Relaxed point defects in SbY2Te2K (P-3m1)

Each is one defect in a periodic cell, named by the atoms that it adds and removes. Nearby atoms may have rearranged, and its site needn't be the most stable one. Unless it was free, the lattice is the bulk crystal's, which may come from another functional.

One Te vacancy (K9Sb9Te17Y18, charge +2), relaxed in r2SCAN+rVV10:
53
Lattice="-13.2752 0 0 -6.6376 -11.4966 0 -6.6376 3.8322 11.7078" pbc="T T T"
Sb -11.061 -11.489 0.013
Sb -15.474 -3.842 0.013
Sb -6.642 -3.839 0.014
Sb -13.249 0.008 0.05
Sb -17.695 -7.708 0.062
Sb -8.881 0.017 0.057
Y -15.297 -8.836 1.631
Y -6.821 -8.84 1.628
Y -11.061 -1.493 1.628
Y -11.06 -8.952 1.811
Y -13.282 -5.106 1.819
Y -8.841 -5.107 1.818
Y -4.424 -5.107 1.795
Y -6.634 -1.282 1.794
Y -2.219 -1.284 1.795
Te -13.335 -10.207 3.509
Te -8.783 -10.208 3.508
Te -15.507 -6.453 3.51
Te -6.622 -6.456 3.502
Te -11.061 -6.389 3.5
Te -4.428 -2.556 3.515
Te -13.226 -2.5 3.507
Te -8.9 -2.51 3.502
K -15.469 -3.841 5.839
K -6.655 -3.845 5.838
K -4.423 0.014 5.84
K -13.251 -7.656 5.872
K -8.87 -7.658 5.872
K -17.697 -7.625 5.903
K -11.063 -3.864 5.874
K -13.305 -0.023 5.904
K -8.815 -0.024 5.9
Te -22.117 -5.112 8.222
Te -17.701 -5.132 8.19
Te -13.279 -5.109 8.221
Te -19.927 -1.278 8.193
Te -15.466 -1.273 8.197
Te -11.057 -1.274 8.209
Te -17.696 2.539 8.22
Te -13.265 2.544 8.209
Te -8.854 2.542 8.204
Y -17.694 -2.556 9.816
Y -24.337 -6.392 9.918
Y -19.9 -6.402 9.904
Y -15.492 -6.406 9.902
Y -22.129 -2.545 9.903
Y -13.259 -2.545 9.904
Y -19.924 1.276 9.902
Y -15.469 1.278 9.906
Y -11.057 1.275 9.951
Sb -19.848 -3.799 11.671
Sb -15.548 -3.801 11.665
Sb -17.7 -0.078 11.667

One Sb vacancy (K9Sb8Te18Y18, charge +3), loosely relaxed in r2SCAN+rVV10:
53
Lattice="-13.2752 0 0 -6.6376 -11.4966 0 -6.6376 3.8322 11.7078" pbc="T T T"
Sb -15.521 -11.495 -0.001
Sb -17.719 -7.706 0.002
Sb -8.825 -7.706 0.002
Sb -6.638 -3.836 0.012
Sb -4.389 -0.006 -0.001
Y -15.465 -8.93 1.803
Y -11.083 -8.933 1.799
Y -13.276 -5.131 1.796
Y -8.866 -5.115 1.774
Y -4.417 -5.116 1.778
Y -6.641 -1.273 1.782
Y -6.635 -8.71 1.925
Y -10.855 -1.391 1.92
Y -2.418 -1.395 1.919
Te -17.759 -10.252 3.398
Te -8.782 -10.256 3.39
Te -13.273 -2.473 3.379
Te -13.275 -10.232 3.509
Te -15.496 -6.378 3.509
Te -11.06 -6.383 3.506
Te -6.643 -6.306 3.57
Te -8.786 -2.597 3.572
Te -4.489 -2.593 3.574
K -13.277 -7.669 5.849
K -17.667 -7.72 5.854
K -8.885 -7.723 5.853
K -15.411 -3.832 5.855
K -11.137 -3.835 5.852
K -6.637 -3.834 5.853
K -13.272 0.001 5.857
K -17.664 0.054 5.854
K -8.882 0.051 5.852
Te -22.059 -5.076 8.132
Te -17.763 -5.07 8.134
Te -19.907 -1.362 8.136
Te -15.488 -1.284 8.2
Te -11.052 -1.29 8.197
Te -13.273 2.562 8.198
Te -13.273 -5.194 8.328
Te -17.766 2.589 8.316
Te -8.788 2.583 8.308
Y -24.127 -6.272 9.787
Y -15.693 -6.277 9.785
Y -19.914 1.04 9.78
Y -19.908 -6.395 9.923
Y -22.131 -2.554 9.927
Y -17.683 -2.552 9.931
Y -13.271 -2.536 9.91
Y -15.465 1.266 9.908
Y -11.082 1.261 9.903
Sb -19.911 -3.832 11.695
Sb -17.723 0.039 11.704
Sb -8.829 0.036 11.704

One Sb vacancy (K9Sb8Te18Y18, charge +1), relaxed in r2SCAN+rVV10:
53
Lattice="-13.2752 0 0 -6.6376 -11.4966 0 -6.6376 3.8322 11.7078" pbc="T T T"
Sb -17.709 -7.683 -0.001
Sb -13.272 -7.664 -0.001
Sb -8.839 -7.681 0
Sb -15.477 -3.818 -0.001
Sb -6.637 -3.836 -0.001
Sb -4.404 -0.003 0.001
Y -15.484 -8.942 1.796
Y -11.066 -8.941 1.793
Y -6.638 -8.891 1.807
Y -13.275 -5.116 1.793
Y -8.855 -5.113 1.775
Y -4.422 -5.115 1.775
Y -11.019 -1.304 1.802
Y -6.64 -1.275 1.773
Y -2.262 -1.308 1.804
Te -13.274 -2.513 3.45
Te -17.732 -10.236 3.46
Te -13.274 -10.224 3.504
Te -8.815 -10.238 3.455
Te -15.491 -6.384 3.506
Te -11.059 -6.384 3.506
Te -6.634 -6.394 3.501
Te -4.422 -2.55 3.492
Te -8.853 -2.546 3.496
K -13.275 -7.668 5.848
K -22.137 -7.688 5.855
K -17.684 -7.692 5.854
K -15.457 -3.834 5.853
K -11.091 -3.833 5.853
K -6.636 -3.835 5.852
K -13.273 0.001 5.858
K -8.865 0.025 5.851
K -4.412 0.019 5.851
Te -22.126 -5.119 8.213
Te -17.696 -5.122 8.211
Te -19.914 -1.276 8.204
Te -15.49 -1.283 8.2
Te -11.055 -1.286 8.201
Te -13.274 2.556 8.201
Te -8.817 2.569 8.246
Te -13.274 -5.154 8.256
Te -17.734 2.57 8.252
Y -24.286 -6.36 9.901
Y -19.908 -6.394 9.932
Y -15.529 -6.363 9.904
Y -22.125 -2.555 9.931
Y -17.693 -2.555 9.931
Y -13.273 -2.552 9.913
Y -19.911 1.222 9.899
Y -15.481 1.273 9.913
Y -11.064 1.273 9.91
Sb -17.708 0.013 11.706
Sb -15.507 3.832 11.706

One Sb vacancy (K9Sb8Te18Y18, charge +2, atomic moments summing to 0.3 μB), relaxed in r2SCAN+rVV10:
53
Lattice="-13.2752 0 0 -6.6376 -11.4966 0 -6.6376 3.8322 11.7078" pbc="T T T"
Sb -17.712 -7.692 -0.001
Sb -8.833 -7.693 0.001
Sb -6.638 -3.836 0.005
Sb -4.398 -0.004 0
Y -15.476 -8.935 1.801
Y -11.074 -8.937 1.796
Y -13.276 -5.124 1.795
Y -8.861 -5.116 1.774
Y -4.42 -5.116 1.777
Y -6.641 -1.273 1.779
Y -6.636 -8.81 1.859
Y -10.948 -1.342 1.855
Y -2.332 -1.346 1.855
Te -17.743 -10.241 3.434
Te -8.802 -10.245 3.429
Te -13.275 -2.5 3.422
Te -13.275 -10.226 3.506
Te -15.494 -6.38 3.507
Te -11.06 -6.384 3.506
Te -6.638 -6.357 3.53
Te -8.826 -2.569 3.528
Te -4.449 -2.568 3.529
K -13.277 -7.669 5.849
K -17.676 -7.705 5.854
K -8.872 -7.704 5.854
K -19.912 -3.835 5.852
K -15.434 -3.833 5.855
K -11.113 -3.834 5.851
K -17.677 0.036 5.853
K -13.272 0.001 5.857
K -8.872 0.037 5.851
Te -22.099 -5.1 8.177
Te -17.721 -5.1 8.178
Te -19.91 -1.313 8.174
Te -15.488 -1.283 8.2
Te -11.054 -1.288 8.2
Te -13.274 2.559 8.2
Te -13.272 -5.168 8.285
Te -17.746 2.578 8.276
Te -8.806 2.573 8.272
Y -19.912 1.141 9.845
Y -19.908 -6.395 9.927
Y -24.216 -6.322 9.851
Y -15.6 -6.326 9.852
Y -22.127 -2.552 9.929
Y -17.687 -2.553 9.932
Y -13.272 -2.544 9.911
Y -15.475 1.27 9.91
Y -11.072 1.267 9.906
Sb -22.15 -7.663 11.707
Sb -19.91 -3.833 11.702
Sb -17.716 0.024 11.705
Sb -8.834 0.024 11.705

One interstitial Te atom (K9Sb9Te19Y18, charge -2), loosely relaxed in r2SCAN+rVV10:
55
Lattice="-13.2752 0 0 -6.6376 -11.4966 0 -6.6376 3.8322 11.7078" pbc="T T T"
Sb -15.49 -11.468 0.032
Sb -17.677 -7.684 0.026
Sb -13.3 -7.68 0.018
Y -6.674 -8.958 1.723
Y -11.031 -8.938 1.718
Y -13.255 -5.068 1.714
Y -8.847 -5.113 1.703
Y -4.443 -5.073 1.718
Y -11.1 -1.289 1.729
Y -6.617 -1.298 1.73
Y -2.226 -1.278 1.768
Y -15.485 -8.941 2.058
Te -15.483 -6.102 3.309
Te -17.965 -10.356 3.397
Te -13.002 -10.362 3.372
Te -11.007 -6.353 3.422
Te -6.685 -6.363 3.432
Te -8.858 -2.599 3.422
Te -8.857 -10.226 3.491
Te -13.292 -2.553 3.494
Te -4.43 -2.562 3.5
Te -15.41 -8.879 5.136
K -8.843 -7.681 5.82
K -11.069 -3.816 5.816
K -6.641 -3.825 5.816
K -18.064 -7.47 5.914
K -12.831 -7.403 5.946
K -15.488 -3.857 5.864
K -8.868 -0.398 5.907
K -17.685 -0.012 5.885
K -13.301 -0.014 5.883
Te -22.127 -5.109 8.183
Te -17.711 -5.076 8.21
Te -13.262 -5.068 8.228
Te -19.897 -1.306 8.223
Te -15.485 -1.293 8.221
Te -11.08 -1.305 8.225
Te -17.657 2.543 8.233
Te -13.308 2.546 8.222
Te -8.848 2.505 8.402
Y -19.925 -6.386 9.949
Y -15.495 -6.411 9.918
Y -17.72 -2.569 9.946
Y -19.926 1.27 9.946
Y -15.481 1.28 9.944
Y -11.054 1.276 9.948
Y -24.325 -6.386 9.954
Y -22.128 -2.571 9.961
Y -13.257 -2.561 9.956
Sb -17.7 -7.666 11.655
Sb -13.29 -7.669 11.659
Sb -15.487 -3.836 11.662
Sb -17.684 -0.002 11.661
Sb -13.283 -0.002 11.664
Sb -8.852 0.022 11.68

One interstitial Sb atom (K9Sb10Te18Y18, charge +1), loosely relaxed in r2SCAN+rVV10:
55
Lattice="-13.2752 0 0 -6.6376 -11.4966 0 -6.6376 3.8322 11.7078" pbc="T T T"
Sb -11.071 -11.484 0.014
Sb -15.484 -3.86 0.018
Sb -11.037 -3.834 0
Sb -6.648 -3.831 0.005
Sb -13.272 0.004 0.011
Y -15.479 -8.899 1.421
Y -11.003 -8.897 1.743
Y -13.213 -5.087 1.746
Y -6.69 -8.915 1.757
Y -8.847 -5.098 1.822
Y -4.475 -5.096 1.758
Y -11.075 -1.321 1.765
Y -6.636 -1.32 1.763
Y -2.218 -1.285 1.794
Te -13.018 -10.309 3.548
Te -8.86 -10.231 3.493
Te -11.061 -6.384 3.512
Te -6.631 -6.393 3.513
Te -15.464 -6.195 3.522
Te -13.288 -2.568 3.501
Te -4.433 -2.571 3.505
Te -8.853 -2.527 3.512
Te -11.327 1.154 3.556
Sb -15.48 -9.008 4.278
K -22.122 -7.692 5.853
K -19.907 -3.828 5.86
K -15.491 -3.777 5.911
K -11.078 -3.818 5.855
K -17.622 -0.048 5.917
K -13.36 -0.047 5.917
K -17.863 -7.569 6.021
K -13.097 -7.56 6.026
K -8.853 -0.226 6.044
Te -22.129 -5.118 8.192
Te -17.684 -5.084 8.23
Te -13.287 -5.079 8.231
Te -19.879 -1.274 8.231
Te -15.483 -1.275 8.216
Te -11.093 -1.269 8.23
Te -17.684 2.525 8.233
Te -13.281 2.527 8.233
Te -8.85 2.567 8.277
Y -24.347 -6.393 9.905
Y -19.903 -6.392 9.901
Y -15.486 -6.391 9.942
Y -22.126 -2.548 9.895
Y -17.671 -2.535 9.911
Y -13.292 -2.535 9.913
Y -19.924 1.286 9.942
Y -15.482 1.263 9.918
Y -11.044 1.288 9.944
Sb -19.853 -3.8 11.65
Sb -15.48 -3.792 11.703
Sb -11.12 -3.806 11.66
Sb -15.492 3.789 11.683

One interstitial Sb atom (K9Sb10Te18Y18, charge +3), relaxed in r2SCAN+rVV10:
55
Lattice="-13.2752 0 0 -6.6376 -11.4966 0 -6.6376 3.8322 11.7078" pbc="T T T"
Sb -11.048 -3.841 0.001
Sb -15.489 -3.858 0.066
Sb -13.26 0.013 0.064
Sb -4.437 0.011 0.068
Y -15.48 -8.942 1.405
Y -10.965 -8.88 1.746
Y -6.716 -8.878 1.748
Y -6.652 -1.395 1.749
Y -13.187 -5.071 1.756
Y -8.856 -5.099 1.822
Y -4.523 -5.081 1.754
Y -11.05 -1.376 1.756
Y -2.208 -1.279 1.83
Te -13.225 -10.265 3.43
Te -17.728 -10.232 3.494
Te -8.837 -10.208 3.527
Te -15.507 -6.365 3.512
Te -11.058 -6.383 3.512
Te -6.653 -6.383 3.507
Te -13.262 -2.565 3.536
Te -8.853 -2.555 3.517
Te -4.438 -2.578 3.531
Sb -15.462 -8.982 4.612
K -22.127 -7.671 5.886
K -19.913 -3.83 5.89
K -15.484 -3.801 5.918
K -11.064 -3.828 5.89
K -17.68 -0.006 5.899
K -13.29 -0.01 5.911
K -18.002 -7.481 6.052
K -12.973 -7.473 6.062
K -8.851 -0.367 6.074
Te -22.122 -5.112 8.23
Te -15.488 -1.276 8.197
Te -17.687 -5.075 8.271
Te -13.285 -5.075 8.273
Te -19.874 -1.274 8.271
Te -11.093 -1.277 8.273
Te -17.684 2.518 8.265
Te -13.289 2.523 8.266
Te -8.866 2.588 8.256
Y -24.35 -6.4 9.914
Y -19.891 -6.398 9.914
Y -22.119 -2.535 9.913
Y -17.659 -2.527 9.91
Y -13.307 -2.528 9.906
Y -15.485 1.242 9.91
Y -15.487 -6.384 9.967
Y -19.929 1.289 9.958
Y -11.052 1.284 9.964
Sb -19.866 -3.81 11.706
Sb -15.482 -3.787 11.706
Sb -11.102 -3.813 11.696
Sb -13.298 -0.019 11.701
Sb -15.49 3.774 11.696

One interstitial Sb atom (K9Sb10Te18Y18, charge -1), loosely relaxed in r2SCAN+rVV10:
55
Lattice="-13.2752 0 0 -6.6376 -11.4966 0 -6.6376 3.8322 11.7078" pbc="T T T"
Sb -15.453 -3.779 0.004
Y -6.585 -8.763 1.518
Y -15.4 -8.891 1.639
Y -11.183 -8.888 1.644
Y -13.269 -5.122 1.741
Y -8.861 -5.086 1.75
Y -4.389 -5.086 1.748
Y -6.637 -1.274 1.761
Y -11.161 -1.198 1.855
Y -15.36 -1.14 1.908
Te -11.049 -6.388 3.443
Te -6.624 -6.344 3.418
Te -17.153 -10.243 3.515
Te -13.308 -10.228 3.456
Te -15.485 -6.394 3.455
Te -8.86 -2.554 3.466
Te -4.425 -2.563 3.462
Te -9.599 -10.272 3.606
Te -13.272 -2.753 3.554
Sb -13.404 1.053 3.796
K -22.033 -7.784 5.748
K -17.771 -7.765 5.765
K -13.258 -7.675 5.789
K -15.552 -3.897 5.827
K -10.991 -3.9 5.832
K -6.637 -3.861 5.799
K -8.735 -0.09 5.923
K -17.868 -0.148 5.988
K -13.257 -0.53 6.36
Te -17.683 2.543 8.14
Te -8.846 2.546 8.144
Te -22.087 -5.145 8.151
Te -17.722 -5.137 8.16
Te -13.266 -5.082 8.151
Te -19.919 -1.31 8.229
Te -13.266 2.464 8.167
Te -15.591 -1.339 8.274
Te -10.928 -1.332 8.274
Y -19.908 -6.471 9.863
Y -24.315 -6.401 9.858
Y -15.494 -6.396 9.863
Y -22.074 -2.561 9.925
Y -17.736 -2.564 9.925
Y -13.271 -2.566 9.925
Y -19.907 1.306 9.904
Y -15.506 1.283 9.916
Y -11.024 1.283 9.923
Sb -13.261 -7.625 11.594
Sb -19.91 -3.837 11.608
Sb -15.539 -3.814 11.645
Sb -10.978 -3.796 11.615
Sb -17.715 0.036 11.698
Sb -13.265 0.002 11.666
Sb -15.503 3.81 11.663
Sb -11.031 3.82 11.672

One interstitial Sb atom (K9Sb10Te18Y18, charge +2, atomic moments summing to 0.6 μB), loosely relaxed in r2SCAN+rVV10:
55
Lattice="-13.2752 0 0 -6.6376 -11.4966 0 -6.6376 3.8322 11.7078" pbc="T T T"
Sb -8.844 -7.624 0.002
Sb -15.485 -3.856 0.049
Sb -11.042 -3.841 0.005
Sb -6.656 -3.843 0.003
Sb -13.266 0.007 0.046
Sb -4.436 0.011 0.049
Y -15.478 -8.927 1.445
Y -10.983 -8.888 1.748
Y -6.705 -8.897 1.757
Y -13.199 -5.076 1.758
Y -8.852 -5.1 1.83
Y -4.501 -5.084 1.76
Y -11.063 -1.354 1.765
Y -6.643 -1.363 1.76
Y -2.215 -1.281 1.818
Te -17.853 -10.296 3.532
Te -13.116 -10.296 3.499
Te -8.852 -10.216 3.519
Te -11.061 -6.386 3.521
Te -6.641 -6.388 3.517
Te -15.486 -6.256 3.523
Te -13.277 -2.564 3.53
Te -4.436 -2.572 3.53
Te -8.853 -2.542 3.523
Sb -15.472 -8.984 4.437
K -22.124 -7.677 5.88
K -19.91 -3.829 5.885
K -15.487 -3.787 5.927
K -11.069 -3.825 5.883
K -17.652 -0.025 5.919
K -13.325 -0.027 5.923
K -17.93 -7.525 6.049
K -13.037 -7.518 6.056
K -8.852 -0.289 6.068
Te -22.123 -5.115 8.223
Te -15.486 -1.277 8.219
Te -17.686 -5.08 8.26
Te -13.284 -5.077 8.261
Te -19.878 -1.275 8.26
Te -11.091 -1.274 8.262
Te -17.684 2.522 8.258
Te -13.286 2.525 8.257
Te -8.854 2.574 8.273
Y -24.348 -6.396 9.922
Y -19.896 -6.395 9.92
Y -22.121 -2.542 9.918
Y -17.668 -2.533 9.918
Y -13.296 -2.534 9.917
Y -15.484 1.253 9.92
Y -15.486 -6.393 9.961
Y -19.928 1.289 9.959
Y -11.045 1.289 9.962
Sb -19.862 -3.807 11.692
Sb -11.108 -3.812 11.692
Sb -15.49 3.781 11.702

One interstitial K atom (K10Sb9Te18Y18, charge +1), relaxed in r2SCAN+rVV10:
55
Lattice="-13.2752 0 0 -6.6376 -11.4966 0 -6.6376 3.8322 11.7078" pbc="T T T"
Sb -13.262 -7.659 0
Sb -8.85 -7.657 0.003
Sb -4.436 -7.658 -0.001
Sb -15.486 -3.837 0.013
Sb -11.053 -3.838 0.003
Sb -6.644 -3.835 0.004
Sb -13.268 0.002 0.015
Sb -8.849 -0.013 0
Sb -4.429 0.002 0.012
Y -15.486 -8.942 1.676
Y -11.041 -8.939 1.777
Y -6.664 -8.94 1.776
Y -13.263 -5.092 1.776
Y -8.85 -5.111 1.754
Y -4.439 -5.091 1.778
Y -11.074 -1.302 1.776
Y -6.629 -1.298 1.78
Y -2.214 -1.278 1.801
Te -17.747 -10.243 3.472
Te -13.233 -10.243 3.48
Te -8.853 -10.218 3.512
Te -11.031 -6.365 3.462
Te -6.673 -6.368 3.462
Te -15.49 -6.338 3.477
Te -13.276 -2.555 3.512
Te -8.854 -2.594 3.462
Te -4.429 -2.554 3.513
K -15.493 -8.946 5.289
K -22.125 -7.678 5.852
K -18.075 -7.438 5.938
K -12.9 -7.44 5.939
K -19.9 -3.827 5.854
K -15.486 -3.815 5.868
K -11.073 -3.826 5.852
K -8.844 -0.446 5.938
K -17.686 -0.006 5.869
K -13.286 -0.008 5.866
Te -22.122 -5.111 8.195
Te -17.682 -5.083 8.24
Te -13.279 -5.084 8.24
Te -19.881 -1.283 8.24
Te -15.484 -1.277 8.213
Te -11.082 -1.285 8.237
Te -17.678 2.533 8.237
Te -13.287 2.531 8.237
Te -8.844 2.549 8.387
Y -24.332 -6.387 9.929
Y -19.91 -6.386 9.927
Y -22.12 -2.557 9.93
Y -17.681 -2.545 9.932
Y -13.287 -2.544 9.932
Y -15.484 1.262 9.932
Y -15.482 -6.36 9.97
Y -19.883 1.264 9.971
Y -11.084 1.262 9.969

One interstitial Y atom (K9Sb9Te18Y19, charge +3), loosely relaxed in r2SCAN+rVV10:
55
Lattice="-13.2752 0 0 -6.6376 -11.4966 0 -6.6376 3.8322 11.7078" pbc="T T T"
Sb -13.241 -7.646 0.01
Sb -4.457 -7.646 0.009
Sb -8.851 -0.033 0.011
Y -15.482 -8.936 1.506
Y -10.997 -8.925 1.748
Y -8.851 -5.11 1.721
Y -6.699 -8.929 1.752
Y -13.231 -5.065 1.754
Y -4.468 -5.067 1.76
Y -11.081 -1.337 1.755
Y -6.622 -1.337 1.757
Y -2.214 -1.279 1.783
Te -11.02 -6.364 3.418
Te -6.681 -6.366 3.417
Te -8.852 -2.604 3.416
Te -8.851 -10.226 3.506
Te -13.282 -2.552 3.51
Te -4.426 -2.553 3.509
Te -17.671 -10.196 3.576
Te -13.303 -10.201 3.567
Te -15.492 -6.432 3.578
Y -15.483 -8.956 5.022
K -8.849 -7.68 5.835
K -11.073 -3.828 5.834
K -6.626 -3.831 5.835
K -15.487 -3.793 5.893
K -17.672 -0.013 5.893
K -13.301 -0.015 5.891
K -18.217 -7.357 5.991
K -12.754 -7.351 5.992
K -8.848 -0.624 5.992
Te -8.844 2.551 8.02
Te -22.122 -5.11 8.18
Te -15.484 -1.275 8.218
Te -11.097 -1.298 8.25
Te -13.305 2.528 8.25
Te -17.691 -5.065 8.25
Te -13.277 -5.064 8.251
Te -19.871 -1.298 8.251
Te -17.665 2.53 8.25
Y -24.333 -6.383 9.916
Y -19.912 -6.384 9.911
Y -15.484 -6.348 9.92
Y -22.123 -2.559 9.916
Y -17.664 -2.533 9.919
Y -13.3 -2.532 9.921
Y -19.879 1.257 9.921
Y -15.484 1.251 9.922
Y -11.093 1.255 9.925
Sb -15.484 -3.842 11.692
Sb -17.708 0.005 11.695
Sb -13.268 0.004 11.693
Sb -8.849 0.005 11.696
Sb -11.058 3.827 11.691
Sb -6.643 3.827 11.691

One interstitial Y atom (K9Sb9Te18Y19, charge +2, atomic moments summing to 0.6 μB), loosely relaxed in r2SCAN+rVV10:
55
Lattice="-13.2752 0 0 -6.6376 -11.4966 0 -6.6376 3.8322 11.7078" pbc="T T T"
Sb -13.239 -7.652 0.008
Sb -4.462 -7.643 0.011
Sb -8.849 -0.036 0.005
Y -15.496 -8.94 1.547
Y -11 -8.924 1.744
Y -8.851 -5.107 1.716
Y -6.626 -1.331 1.749
Y -6.682 -8.934 1.751
Y -13.23 -5.078 1.75
Y -4.461 -5.076 1.758
Y -11.075 -1.324 1.753
Y -2.211 -1.279 1.771
Te -11.017 -6.362 3.425
Te -6.687 -6.363 3.425
Te -8.853 -2.6 3.428
Te -8.853 -10.228 3.503
Te -13.285 -2.556 3.5
Te -4.432 -2.552 3.509
Te -17.688 -10.216 3.57
Te -13.281 -10.207 3.566
Te -15.479 -6.399 3.579
Y -15.483 -8.952 4.981
K -8.848 -7.686 5.836
K -11.078 -3.826 5.829
K -6.626 -3.828 5.836
K -15.485 -3.789 5.897
K -17.666 -0.013 5.898
K -13.301 -0.02 5.889
K -18.205 -7.363 5.989
K -12.766 -7.358 5.991
K -8.847 -0.6 5.994
Te -8.849 2.556 8.002
Te -22.125 -5.113 8.166
Te -17.693 -5.068 8.247
Te -15.481 -1.273 8.221
Te -11.097 -1.305 8.243
Te -13.297 2.526 8.242
Te -13.269 -5.065 8.255
Te -19.872 -1.3 8.25
Te -17.664 2.535 8.253
Y -24.32 -6.375 9.935
Y -19.935 -6.378 9.929
Y -15.49 -6.358 9.916
Y -22.124 -2.578 9.931
Y -17.676 -2.54 9.937
Y -13.299 -2.536 9.932
Y -19.892 1.264 9.917
Y -15.486 1.26 9.935
Y -11.083 1.262 9.919
Sb -17.701 -7.667 11.695
Sb -13.282 -7.67 11.687
Sb -15.482 -3.847 11.692
Sb -17.712 0.011 11.69
Sb -13.258 0.008 11.693
Sb -8.848 -0.001 11.692

Te in place of one K atom (K8Sb9Te19Y18, charge -1), relaxed in r2SCAN+rVV10:
54
Lattice="-13.2752 0 0 -6.6376 -11.4966 0 -6.6376 3.8322 11.7078" pbc="T T T"
Sb -15.457 -3.806 0.015
Sb -6.611 -3.809 0.019
Y -13.269 -5.174 1.746
Y -10.98 -1.204 1.715
Y -15.489 -8.957 1.81
Y -11.049 -8.899 1.78
Y -6.622 -8.923 1.768
Y -8.837 -5.091 1.779
Y -4.405 -5.101 1.77
Y -6.61 -1.268 1.799
Y -2.218 -1.218 1.796
Te -13.169 -2.547 3.266
Te -8.849 -10.123 3.403
Te -17.725 -10.228 3.475
Te -13.237 -10.218 3.522
Te -15.476 -6.422 3.491
Te -6.617 -6.36 3.496
Te -11.045 -6.346 3.522
Te -4.412 -2.561 3.491
Te -8.843 -2.532 3.492
K -17.754 -7.769 5.848
K -6.656 -3.802 5.845
Te -14.015 -1.332 5.801
K -17.461 -0.035 5.824
K -8.914 0.021 5.846
K -22.069 -7.715 5.851
K -13.23 -7.675 5.857
K -15.615 -4.086 5.856
K -11.203 -3.647 5.867
Te -22.14 -5.078 8.167
Te -17.721 -5.114 8.212
Te -13.272 -5.104 8.21
Te -19.878 -1.237 8.172
Te -13.26 2.524 8.213
Te -17.674 2.565 8.206
Te -8.827 2.584 8.202
Te -10.998 -1.224 8.278
Te -15.51 -1.195 8.403
Y -24.33 -6.363 9.896
Y -19.913 -6.399 9.88
Y -15.476 -6.366 9.93
Y -17.736 -2.568 9.944
Y -22.099 -2.519 9.908
Y -13.217 -2.527 9.912
Y -19.895 1.298 9.918
Y -11.042 1.302 9.931
Y -15.451 1.363 9.965
Sb -22.083 -7.61 11.697
Sb -17.701 -7.632 11.705
Sb -13.258 -7.634 11.679
Sb -19.924 -3.855 11.688
Sb -24.303 -3.818 11.697
Sb -15.474 -3.794 11.684
Sb -17.691 0.013 11.705

Sb in place of one K atom (K8Sb10Te18Y18, charge +2), relaxed in r2SCAN+rVV10:
54
Lattice="-13.2752 0 0 -6.6376 -11.4966 0 -6.6376 3.8322 11.7078" pbc="T T T"
Sb -15.479 -11.486 0.012
Sb -11.073 -11.494 0.004
Sb -17.7 -7.68 0.021
Sb -8.849 -7.684 0.017
Sb -15.486 -3.859 0.015
Sb -11.066 -3.866 0.014
Sb -6.636 -3.841 0
Sb -13.277 -0.016 0.06
Y -15.408 -8.889 1.706
Y -11.135 -8.899 1.713
Y -13.278 -5.205 1.72
Y -11.012 -1.328 1.739
Y -2.263 -1.323 1.741
Y -6.635 -8.91 1.754
Y -8.835 -5.119 1.806
Y -4.442 -5.115 1.808
Y -6.638 -1.296 1.802
Te -13.28 -10.205 3.484
Te -15.472 -6.398 3.493
Te -11.085 -6.399 3.49
Te -6.64 -6.429 3.529
Te -8.858 -2.565 3.516
Te -4.416 -2.556 3.521
Te -13.273 -2.43 3.645
Te -8.792 -10.296 3.657
Te -11.153 1.169 3.665
Sb -13.304 0.039 5.246
K -13.276 -7.674 5.871
K -17.67 -7.642 5.89
K -8.882 -7.63 5.897
K -15.505 -3.863 5.891
K -11.042 -3.863 5.893
K -19.913 -3.849 5.861
K -8.792 -0.027 5.898
K -4.493 -0.02 5.901
Te -11.105 -1.254 8.143
Te -15.438 -1.24 8.135
Te -13.281 2.463 8.108
Te -22.125 -5.124 8.224
Te -17.693 -5.125 8.22
Te -13.273 -5.121 8.219
Te -19.91 -1.304 8.236
Te -17.706 2.541 8.226
Te -8.839 2.538 8.224
Y -24.347 -6.403 9.922
Y -19.907 -6.442 9.858
Y -15.474 -6.406 9.921
Y -22.17 -2.543 9.86
Y -17.643 -2.546 9.855
Y -13.271 -2.546 9.891
Y -19.91 1.271 9.928
Y -15.481 1.263 9.908
Y -11.069 1.257 9.899
Sb -19.909 -3.843 11.644

Sb in place of one K atom (K8Sb10Te18Y18, charge -2), loosely relaxed in r2SCAN+rVV10:
54
Lattice="-13.2752 0 0 -6.6376 -11.4966 0 -6.6376 3.8322 11.7078" pbc="T T T"
Sb -11.085 -11.481 0.003
Sb -15.456 -3.82 0.012
Sb -11.071 -3.819 0.003
Sb -6.634 -3.83 0.033
Y -6.628 -8.931 1.746
Y -13.264 -5.173 1.737
Y -11.014 -1.225 1.733
Y -15.477 -8.924 1.79
Y -11.075 -8.923 1.792
Y -8.871 -5.103 1.773
Y -4.404 -5.105 1.772
Y -6.638 -1.279 1.79
Y -2.237 -1.239 1.761
Te -13.238 -2.565 3.32
Te -17.72 -10.169 3.446
Te -8.827 -10.156 3.406
Te -13.281 -10.228 3.538
Te -15.486 -6.376 3.532
Te -11.069 -6.384 3.542
Te -6.64 -6.362 3.487
Te -4.417 -2.55 3.505
Te -8.872 -2.545 3.503
K -17.749 -7.732 5.85
K -6.64 -3.81 5.839
Sb -13.45 -1.089 5.757
K -17.523 0.008 5.823
K -9.018 -0.001 5.85
K -22.061 -7.744 5.853
K -13.278 -7.679 5.875
K -15.471 -3.836 5.864
K -11.124 -3.779 5.879
Te -22.124 -5.095 8.17
Te -17.686 -5.098 8.171
Te -13.27 -5.127 8.212
Te -19.903 -1.24 8.156
Te -13.257 2.534 8.225
Te -17.686 2.558 8.205
Te -8.851 2.553 8.207
Te -15.48 -1.216 8.289
Te -11.082 -1.248 8.302
Y -24.333 -6.381 9.923
Y -19.903 -6.389 9.895
Y -15.497 -6.38 9.929
Y -13.272 -2.555 9.949
Y -22.112 -2.533 9.915
Y -17.71 -2.545 9.922
Y -19.907 1.287 9.929
Y -15.474 1.3 9.955
Y -11.066 1.283 9.951
Sb -22.089 -7.625 11.699
Sb -13.271 -7.642 11.675
Sb -19.914 -3.838 11.67
Sb -15.514 -3.817 11.684
Sb -11.042 -3.819 11.689
